Relaxed surfaces of CoSc6N4 (I4/mmm)

Miller indices refer to the conventional cell with roughly a = 3.2 Å, c = 28.4 Å. A slab's termination, or an adsorbate's site, needn't be the most stable one. Unless it was free, the lattice is the bulk crystal's, which may come from another functional.

A (001) slab (1 Co, 4 N and 6 Sc atoms, net moment 0.7 μB), relaxed in r2SCAN with the first 4 atoms held:
11
Lattice="3.1927 0 0 0 3.1927 0 0 0 26.9641" pbc="T T F"
N 0 0 12.649
Sc 1.596 1.596 12.799
N 1.596 1.596 14.947
Sc 0 0 14.981
Sc 0 0 7.454
Co 1.596 1.596 8.916
Sc 0 0 10.438
N 0 0 17.202
Sc 1.596 1.596 17.216
Sc 0 0 19.384
N 1.596 1.596 19.396

A (110) slab (5 Co, 20 N and 30 Sc atoms, net moment 0.2 μB), relaxed in r2SCAN:
55
Lattice="4.5151 0 0 -2.2576 14.2728 0 0 0 23.9303" pbc="T T F"
Sc 2.258 1.594 7.331
Sc 0 12.679 7.331
Co 0 0 7.541
N 2.258 3.725 7.492
Sc 0 3.917 7.539
N 0 6.014 7.501
Sc 2.258 6.05 7.549
Sc 0 8.223 7.549
N 2.258 8.258 7.501
Sc 2.258 10.356 7.539
N 0 10.548 7.492
Co 2.258 0 9.625
Sc 0 1.494 9.662
N 0 3.723 9.69
Sc 2.258 3.838 9.72
Sc 0 6.037 9.749
N 2.258 6.002 9.703
Sc 2.258 8.235 9.749
N 0 8.271 9.703
Sc 0 10.434 9.72
N 2.258 10.55 9.69
Sc 2.258 12.779 9.662
Co 0 0 11.965
Sc 2.258 1.481 11.965
N 2.258 3.689 11.965
Sc 0 3.835 11.965
N 0 5.995 11.965
Sc 2.258 6.027 11.965
Sc 0 8.245 11.965
N 2.258 8.277 11.965
Sc 2.258 10.438 11.965
N 0 10.584 11.965
Sc 0 12.792 11.965
N 0 3.723 14.24
Sc 2.258 3.838 14.211
Sc 0 6.037 14.181
N 2.258 6.002 14.227
Sc 2.258 8.235 14.181
N 0 8.271 14.227
Sc 0 10.434 14.211
N 2.258 10.55 14.24
Co 2.258 0 14.305
Sc 0 1.494 14.269
Sc 2.258 12.779 14.269
Co 0 0 16.39
N 2.258 3.725 16.439
Sc 0 3.917 16.391
N 0 6.014 16.429
Sc 2.258 6.05 16.381
Sc 0 8.223 16.381
N 2.258 8.258 16.429
Sc 2.258 10.356 16.391
N 0 10.548 16.439
Sc 2.258 1.594 16.599
Sc 0 12.679 16.599
